Relaxed point defects in SrSiO3 (Pm-3m)

Each is one defect in a periodic cell, named by the atoms that it adds and removes. Nearby atoms may have rearranged, and its site needn't be the most stable one. Unless it was free, the lattice is the bulk crystal's, which may come from another functional.

Tl in place of one Si atom (O48Si15Sr16Tl, charge -1), relaxed in r2SCAN:
80
Lattice="7.3156 7.3156 0 7.3156 0 -7.3156 0 7.3156 -7.3156" pbc="T T T"
Tl 9.144 9.142 -12.804
Si 12.802 12.8 -12.803
Sr 7.297 3.673 -10.956
O 5.486 5.484 -10.961
Sr 3.675 7.295 -10.956
Sr 7.307 7.306 -10.967
Sr 10.98 10.979 -10.967
O 9.144 9.135 -10.723
O 5.486 3.669 -9.145
O 3.67 5.484 -9.145
Si 5.486 5.485 -9.145
O 7.302 5.484 -9.145
Si 9.144 5.485 -9.145
O 5.486 7.3 -9.145
O 9.144 7.288 -9.11
Si 5.486 9.142 -9.145
O 7.29 9.142 -9.111
Si 9.144 9.142 -9.065
O 10.998 9.142 -9.111
Si 12.802 9.142 -9.145
O 9.144 10.996 -9.113
Si 9.144 12.8 -9.145
Sr 3.675 3.674 -7.334
Sr 7.308 3.662 -7.323
O 5.486 5.485 -7.329
O 9.144 5.521 -7.342
Sr 3.663 7.307 -7.323
Sr 7.297 7.296 -7.334
Sr 10.991 7.296 -7.334
O 5.52 9.142 -7.342
O 9.144 9.142 -7.298
O 12.767 9.142 -7.342
Sr 7.297 10.989 -7.334
O 9.144 12.768 -7.341
Si 5.407 1.827 -5.487
O 7.064 1.827 -5.487
O 5.452 3.681 -5.487
O 9.144 3.906 -5.495
Si 1.828 5.405 -5.487
O 3.682 5.451 -5.487
Si 5.486 5.484 -5.487
O 7.29 5.518 -5.488
O 10.998 5.519 -5.488
Si 9.144 5.564 -5.488
O 1.828 7.063 -5.48
O 5.52 7.288 -5.488
O 9.144 7.331 -5.487
O 12.768 7.288 -5.487
O 3.908 9.142 -5.487
Si 5.566 9.142 -5.487
O 7.333 9.142 -5.488
Si 9.144 9.142 -5.487
O 10.955 9.142 -5.487
O 5.52 10.996 -5.488
O 9.144 10.953 -5.488
O 7.29 12.766 -5.487
Sr 7.308 3.663 -3.651
Sr 3.665 7.305 -3.651
O 9.144 9.142 -3.677
O 5.452 1.826 -3.633
Sr 3.675 3.673 -3.641
O 1.828 5.448 -3.633
O 5.486 5.485 -3.645
O 9.144 5.517 -3.633
Sr 7.297 7.295 -3.64
O 5.52 9.142 -3.633
Si 1.828 1.828 -1.909
O 3.683 1.827 -1.864
O 1.829 3.681 -1.865
O 9.144 7.288 -1.862
O 7.29 9.143 -1.864
O 5.486 3.669 -1.83
O 3.671 5.484 -1.829
Si 5.486 5.485 -1.83
O 7.302 5.485 -1.829
O 5.486 7.3 -1.829
O 1.829 1.833 -0.251
Sr 3.664 3.663 -0.008
O 5.487 5.485 -0.014
Sr 7.309 7.307 -0.007

Tl in place of one Si atom (O48Si15Sr16Tl, charge +1, atomic moments summing to 1.8 μB), loosely relaxed in r2SCAN:
80
Lattice="7.3156 7.3156 0 7.3156 0 -7.3156 0 7.3156 -7.3156" pbc="T T T"
Tl 9.143 9.141 -12.806
Si 12.801 12.8 -12.802
Sr 7.302 3.673 -10.954
O 5.486 5.484 -10.964
Sr 3.672 7.293 -10.955
Sr 7.307 7.298 -10.961
Sr 10.982 10.984 -10.958
O 9.143 9.139 -10.719
O 5.487 3.666 -9.144
O 3.67 5.485 -9.144
Si 5.487 5.484 -9.145
O 7.303 5.484 -9.144
Si 9.144 5.484 -9.145
O 5.486 7.303 -9.144
O 9.144 7.288 -9.111
Si 5.486 9.142 -9.145
O 7.288 9.142 -9.112
Si 9.144 9.142 -9.057
O 10.999 9.142 -9.111
Si 12.802 9.142 -9.145
O 9.144 10.996 -9.113
Si 9.144 12.8 -9.145
Sr 3.671 3.674 -7.336
Sr 7.309 3.669 -7.33
O 5.486 5.485 -7.326
O 9.144 5.522 -7.341
Sr 3.664 7.304 -7.33
Sr 7.304 7.298 -7.335
Sr 10.983 7.298 -7.336
O 5.524 9.143 -7.341
O 9.144 9.144 -7.299
O 12.764 9.143 -7.341
Sr 7.301 10.989 -7.335
O 9.144 12.765 -7.341
Si 5.391 1.827 -5.487
O 7.052 1.827 -5.487
O 5.449 3.682 -5.488
O 9.144 3.916 -5.49
Si 1.828 5.393 -5.486
O 3.684 5.449 -5.488
Si 5.486 5.485 -5.487
O 7.287 5.52 -5.488
O 11 5.52 -5.488
Si 9.144 5.576 -5.489
O 1.828 7.054 -5.485
O 5.523 7.287 -5.488
O 9.144 7.331 -5.486
O 12.765 7.287 -5.488
O 3.921 9.142 -5.488
Si 5.581 9.143 -5.487
O 7.333 9.142 -5.487
Si 9.144 9.142 -5.487
O 10.955 9.142 -5.487
O 5.523 10.998 -5.488
O 9.144 10.953 -5.488
O 7.287 12.764 -5.488
O 9.144 9.14 -3.675
O 5.448 1.825 -3.633
Sr 3.67 3.673 -3.638
Sr 7.305 3.667 -3.644
O 1.828 5.447 -3.634
O 5.486 5.484 -3.649
O 9.144 5.52 -3.634
Sr 3.665 7.298 -3.645
Sr 7.3 7.293 -3.641
O 5.524 9.141 -3.634
Si 1.828 1.827 -1.917
O 3.684 1.826 -1.864
O 1.828 3.68 -1.864
O 9.144 7.288 -1.863
O 7.288 9.142 -1.864
O 5.486 3.666 -1.829
O 3.67 5.485 -1.829
Si 5.486 5.484 -1.83
O 7.303 5.485 -1.829
O 5.486 7.303 -1.829
O 1.829 1.83 -0.255
Sr 3.664 3.669 -0.015
O 5.486 5.485 -0.01
Sr 7.308 7.304 -0.014

Tl in place of one Si atom (O48Si15Sr16Tl, charge +3), loosely relaxed in r2SCAN:
80
Lattice="7.3156 7.3156 0 7.3156 0 -7.3156 0 7.3156 -7.3156" pbc="T T T"
O 7.975 7.956 -12.81
Tl 9.537 9.333 -12.8
O 12.744 11.007 -12.803
O 11.067 12.809 -12.804
Si 12.861 12.844 -12.805
O 12.799 14.612 -12.802
Sr 7.334 3.691 -10.902
O 5.503 5.482 -10.94
Sr 3.723 7.325 -10.919
O 5.467 9.124 -10.949
Sr 7.314 10.947 -10.926
Sr 11.04 11.021 -10.857
Sr 7.268 7.274 -10.782
O 9.16 9.158 -10.753
Si 9.16 12.819 -9.268
O 9.159 3.753 -9.21
O 3.692 9.148 -9.162
Si 12.823 9.154 -9.158
O 12.814 10.966 -9.158
O 10.951 12.786 -9.154
O 9.173 14.586 -9.167
Si 5.491 5.455 -9.11
O 7.349 5.472 -9.095
O 10.948 5.473 -9.136
O 5.477 7.287 -9.083
O 9.173 7.273 -9.116
Si 9.175 9.132 -9.076
O 11.012 9.149 -9.126
Si 5.507 9.156 -9.133
O 7.324 9.153 -9.117
O 5.494 10.965 -9.131
O 9.161 11.058 -9.086
Si 9.156 5.507 -9.015
Sr 7.312 3.63 -7.363
O 5.425 5.38 -7.352
Sr 3.687 7.255 -7.413
Sr 7.333 7.335 -7.38
Sr 11.04 7.328 -7.372
Sr 10.964 10.94 -7.364
Sr 7.333 11.004 -7.392
O 9.178 5.559 -7.27
O 9.158 9.126 -7.315
O 12.792 9.12 -7.339
O 5.565 9.177 -7.319
O 1.816 5.606 -7.124
Si 5.379 1.738 -5.487
O 7.149 1.881 -5.476
O 5.489 3.567 -5.489
O 8.902 4.027 -5.495
Si 1.744 5.217 -5.493
Si 5.292 5.241 -5.489
O 3.638 5.474 -5.493
Si 9.403 5.618 -5.485
O 6.985 5.752 -5.488
O 5.883 6.885 -5.483
O 9.154 7.316 -5.485
O 4.174 8.617 -5.485
O 7.337 9.132 -5.486
Si 9.175 9.1 -5.487
O 10.959 9.104 -5.488
Si 5.663 9.362 -5.49
O 9.15 10.865 -5.484
O 7.281 12.714 -5.496
O 1.813 5.626 -3.873
O 9.185 5.549 -3.701
O 9.16 9.123 -3.658
O 5.564 9.178 -3.655
Sr 3.645 3.626 -3.612
O 5.421 5.375 -3.624
Sr 3.689 7.25 -3.563
Sr 7.336 7.333 -3.593
Si 1.859 1.812 -1.898
Si 5.488 5.453 -1.866
O 7.347 5.468 -1.883
O 5.479 7.287 -1.894
O 7.329 9.153 -1.86
O 1.841 1.86 -0.222
Sr 7.268 7.264 -0.198
Sr 3.722 3.708 -0.119
O 5.498 5.482 -0.039

Tl in place of one Si atom (O48Si15Sr16Tl, atomic moments summing to 0.9 μB), loosely relaxed in r2SCAN:
80
Lattice="7.3156 7.3156 0 7.3156 0 -7.3156 0 7.3156 -7.3156" pbc="T T T"
Tl 9.14 9.14 -12.804
Si 12.797 12.798 -12.804
Sr 7.3 3.669 -10.955
O 5.482 5.483 -10.965
Sr 3.664 7.297 -10.955
Sr 7.304 7.303 -10.961
Sr 10.975 10.98 -10.961
O 9.139 9.134 -10.723
O 5.482 3.666 -9.146
O 3.667 5.483 -9.146
Si 5.484 5.483 -9.146
O 7.298 5.483 -9.146
Si 9.14 5.483 -9.146
O 5.482 7.299 -9.146
O 9.14 7.286 -9.111
Si 5.482 9.141 -9.146
O 7.284 9.141 -9.113
Si 9.14 9.141 -9.063
O 10.995 9.141 -9.113
Si 12.797 9.141 -9.146
O 9.14 10.994 -9.114
Si 9.14 12.798 -9.146
Sr 7.305 3.663 -7.331
O 5.482 5.483 -7.328
O 9.14 5.52 -7.341
Sr 3.659 7.301 -7.331
Sr 7.3 7.297 -7.337
Sr 10.979 7.297 -7.336
O 5.52 9.141 -7.342
O 9.139 9.141 -7.299
O 12.76 9.14 -7.343
Sr 7.3 10.984 -7.338
Sr 10.98 10.985 -7.337
O 9.139 12.764 -7.342
Si 5.392 1.825 -5.488
O 7.051 1.825 -5.488
O 5.445 3.681 -5.488
O 9.139 3.91 -5.494
Si 1.824 5.397 -5.488
O 3.68 5.449 -5.489
Si 5.482 5.483 -5.488
O 7.283 5.517 -5.488
O 10.995 5.517 -5.487
Si 9.14 5.569 -5.489
O 1.824 7.056 -5.482
O 5.519 7.284 -5.488
O 9.139 7.33 -5.487
O 12.76 7.284 -5.488
O 3.913 9.14 -5.488
Si 5.572 9.141 -5.488
O 7.329 9.141 -5.488
Si 9.14 9.141 -5.488
O 10.95 9.14 -5.488
O 5.519 10.996 -5.488
O 9.139 10.952 -5.489
O 7.283 12.764 -5.489
O 9.139 9.14 -3.677
O 5.444 1.825 -3.634
Sr 3.664 3.668 -3.64
Sr 7.304 3.665 -3.644
O 1.824 5.445 -3.636
O 5.481 5.483 -3.649
O 9.14 5.517 -3.635
Sr 3.659 7.303 -3.646
Sr 7.3 7.297 -3.639
O 5.52 9.141 -3.634
Si 1.824 1.825 -1.913
O 3.679 1.824 -1.863
O 1.824 3.679 -1.865
O 9.14 7.287 -1.862
O 7.284 9.14 -1.863
O 5.481 3.666 -1.83
O 3.666 5.483 -1.831
Si 5.48 5.483 -1.831
O 7.297 5.483 -1.83
O 5.481 7.299 -1.831
O 1.824 1.831 -0.253
Sr 3.659 3.663 -0.015
O 5.481 5.483 -0.012
Sr 7.305 7.301 -0.016

Tl in place of one Si atom (O48Si15Sr16Tl, charge +2, atomic moments summing to 0.9 μB), loosely relaxed in r2SCAN:
80
Lattice="7.3156 7.3156 0 7.3156 0 -7.3156 0 7.3156 -7.3156" pbc="T T T"
Tl 9.148 9.145 -12.801
Si 12.805 12.803 -12.804
Sr 7.298 3.674 -10.954
O 5.49 5.486 -10.965
Sr 3.685 7.298 -10.956
Sr 7.301 7.302 -10.96
Sr 10.995 10.985 -10.96
O 9.147 9.148 -10.711
O 5.49 3.666 -9.146
O 3.67 5.486 -9.146
Si 5.492 5.486 -9.145
O 7.311 5.486 -9.146
Si 9.149 5.487 -9.146
O 5.49 7.305 -9.146
O 9.148 7.288 -9.111
Si 5.49 9.144 -9.146
O 7.294 9.145 -9.109
O 11 9.145 -9.109
Si 12.805 9.144 -9.146
O 9.148 11 -9.108
Si 9.149 12.803 -9.147
Si 9.148 9.144 -9.05
Sr 3.688 3.677 -7.335
Sr 7.301 3.673 -7.331
O 5.49 5.486 -7.325
O 9.148 5.525 -7.344
Sr 3.682 7.302 -7.332
Sr 7.296 7.297 -7.337
Sr 11 7.298 -7.336
O 5.526 9.145 -7.343
O 9.148 9.145 -7.3
O 12.77 9.145 -7.343
Sr 7.293 10.993 -7.335
O 9.148 12.763 -7.342
Si 5.396 1.83 -5.488
O 7.058 1.827 -5.488
O 5.455 3.684 -5.487
O 9.149 3.923 -5.487
Si 1.833 5.388 -5.486
O 3.685 5.45 -5.488
Si 5.49 5.487 -5.488
O 7.294 5.524 -5.487
O 11.001 5.523 -5.487
Si 9.147 5.584 -5.489
O 1.83 7.048 -5.49
O 5.526 7.29 -5.488
O 9.148 7.333 -5.488
O 12.77 7.289 -5.487
O 3.922 9.144 -5.488
Si 5.585 9.145 -5.488
O 7.337 9.144 -5.488
Si 9.148 9.144 -5.488
O 10.96 9.144 -5.488
O 5.525 10.999 -5.487
O 9.148 10.955 -5.489
O 7.293 12.765 -5.488
O 9.148 9.144 -3.676
O 5.454 1.828 -3.633
Sr 3.682 3.674 -3.639
Sr 7.3 3.67 -3.644
O 1.832 5.449 -3.633
O 5.49 5.486 -3.65
O 9.148 5.524 -3.634
Sr 3.678 7.302 -3.646
Sr 7.295 7.297 -3.64
O 5.526 9.144 -3.633
Si 1.832 1.83 -1.926
O 3.685 1.828 -1.866
O 1.833 3.686 -1.866
O 9.148 7.289 -1.867
O 7.294 9.144 -1.866
O 5.49 3.667 -1.831
O 3.671 5.487 -1.831
Si 5.49 5.486 -1.829
O 7.312 5.486 -1.831
O 5.49 7.305 -1.832
O 1.832 1.826 -0.264
Sr 3.679 3.673 -0.015
O 5.49 5.486 -0.01
Sr 7.297 7.301 -0.018
